Relaxed structures: R3m MoS2(0001) on Fm-3m PbTe(100)

12 cells of MoS2(0001) on 5 of PbTe(100), with [1-210] along [001]; the film is strained by +2.4% and −1.5% in the plane and +0.2% along its normal. The learned potential PET-MAD placed the film on the substrate, for up to three pairs of terminations. DFT then relaxed up to 6 Å on each side of the interface, with the rest of the substrate held and the rest of the film rigid, and the same atoms of each slab alone.

The strained slab of R3m MoS2(0001) alone (48 Mo and 96 S atoms), relaxed in r2SCAN+rVV10:
144
Lattice="4.6017 4.6017 0 -13.8051 9.2034 0 0 0 35.84" pbc="T T F"
S -0.082 3.306 7.128
S -3.15 4.073 7.127
S -6.217 4.84 7.128
S 2.219 5.606 7.128
S -0.849 6.374 7.127
S -3.916 7.141 7.127
S -6.984 7.908 7.127
S -10.051 8.675 7.127
S -13.12 9.441 7.128
S -4.683 10.208 7.127
S -7.751 10.975 7.127
S -10.819 11.742 7.128
Mo 1.203 2.018 8.678
Mo -1.865 2.785 8.678
Mo -4.932 3.552 8.678
Mo 3.504 4.319 8.678
Mo 0.436 5.086 8.678
Mo -2.631 5.853 8.678
Mo -5.699 6.62 8.678
Mo -8.766 7.387 8.678
Mo -11.834 8.154 8.678
Mo -3.398 8.921 8.678
Mo -6.465 9.688 8.678
Mo -9.533 10.455 8.678
S -0.082 3.307 10.228
S -3.15 4.075 10.229
S -6.217 4.841 10.229
S 2.218 5.608 10.229
S -0.849 6.375 10.229
S -3.916 7.142 10.229
S -6.984 7.91 10.228
S -10.051 8.676 10.229
S -13.12 9.442 10.229
S -4.683 10.21 10.229
S -7.751 10.977 10.228
S -10.819 11.743 10.228
S -0.619 1.546 13.262
S 1.682 3.847 13.262
S -1.386 4.614 13.262
S -4.454 5.381 13.262
S -7.521 6.148 13.262
S 0.915 6.915 13.262
S -2.153 7.682 13.262
S -5.221 8.449 13.262
S -8.288 9.216 13.262
S -11.356 9.982 13.262
S -5.987 11.516 13.262
S -9.055 12.283 13.262
Mo -0.1 3.327 14.814
Mo -3.168 4.094 14.814
Mo -6.236 4.861 14.814
Mo 2.201 5.628 14.814
Mo -0.867 6.395 14.814
Mo -3.935 7.162 14.814
Mo -7.003 7.929 14.814
Mo -10.07 8.696 14.814
Mo -13.138 9.463 14.814
Mo -4.702 10.229 14.814
Mo -7.77 10.996 14.814
Mo -10.837 11.763 14.814
S -0.618 1.546 16.365
S 1.682 3.846 16.365
S -1.385 4.613 16.365
S -4.453 5.38 16.365
S -7.521 6.147 16.365
S 0.916 6.914 16.365
S -2.152 7.681 16.365
S -5.22 8.448 16.365
S -8.288 9.215 16.365
S -11.356 9.982 16.365
S -5.987 11.516 16.365
S -9.055 12.283 16.365
S 1.171 2.057 19.48
S -1.897 2.824 19.48
S -4.965 3.591 19.48
S 3.471 4.358 19.48
S 0.404 5.125 19.48
S -2.664 5.892 19.48
S -5.732 6.659 19.48
S -8.8 7.426 19.48
S -11.867 8.193 19.48
S -3.431 8.96 19.48
S -6.499 9.727 19.48
S -9.567 10.494 19.48
Mo -0.611 1.537 21.032
Mo 1.689 3.838 21.032
Mo -1.378 4.605 21.032
Mo -4.446 5.372 21.032
Mo -7.514 6.139 21.032
Mo 0.923 6.906 21.032
Mo -2.145 7.673 21.032
Mo -5.213 8.44 21.032
Mo -8.281 9.207 21.032
Mo -11.349 9.974 21.032
Mo -5.98 11.508 21.032
Mo -9.048 12.275 21.032
S 1.171 2.057 22.582
S -1.897 2.824 22.582
S -4.964 3.591 22.582
S 3.472 4.358 22.582
S 0.404 5.125 22.582
S -2.664 5.891 22.582
S -5.731 6.658 22.582
S -8.799 7.425 22.582
S -11.867 8.192 22.582
S -3.43 8.959 22.582
S -6.498 9.726 22.582
S -9.566 10.493 22.582
S -0.14 3.374 25.612
S -3.207 4.141 25.612
S -6.275 4.908 25.612
S 2.161 5.675 25.612
S -0.907 6.442 25.612
S -3.974 7.209 25.612
S -7.042 7.976 25.612
S -10.11 8.743 25.612
S -13.178 9.51 25.612
S -4.741 10.277 25.612
S -7.809 11.044 25.612
S -10.877 11.811 25.612
Mo 1.145 2.086 27.163
Mo -1.922 2.853 27.163
Mo -4.99 3.62 27.163
Mo 3.446 4.386 27.163
Mo 0.379 5.154 27.163
Mo -2.689 5.92 27.163
Mo -5.757 6.687 27.163
Mo -8.825 7.454 27.163
Mo -11.893 8.221 27.163
Mo -3.456 8.988 27.163
Mo -6.524 9.755 27.163
Mo -9.592 10.522 27.163
S -0.14 3.373 28.713
S -3.208 4.14 28.713
S -6.275 4.907 28.713
S 2.161 5.674 28.713
S -0.907 6.441 28.713
S -3.974 7.208 28.713
S -7.042 7.975 28.713
S -10.11 8.742 28.713
S -13.178 9.509 28.713
S -4.741 10.275 28.713
S -7.809 11.042 28.713
S -10.877 11.809 28.713
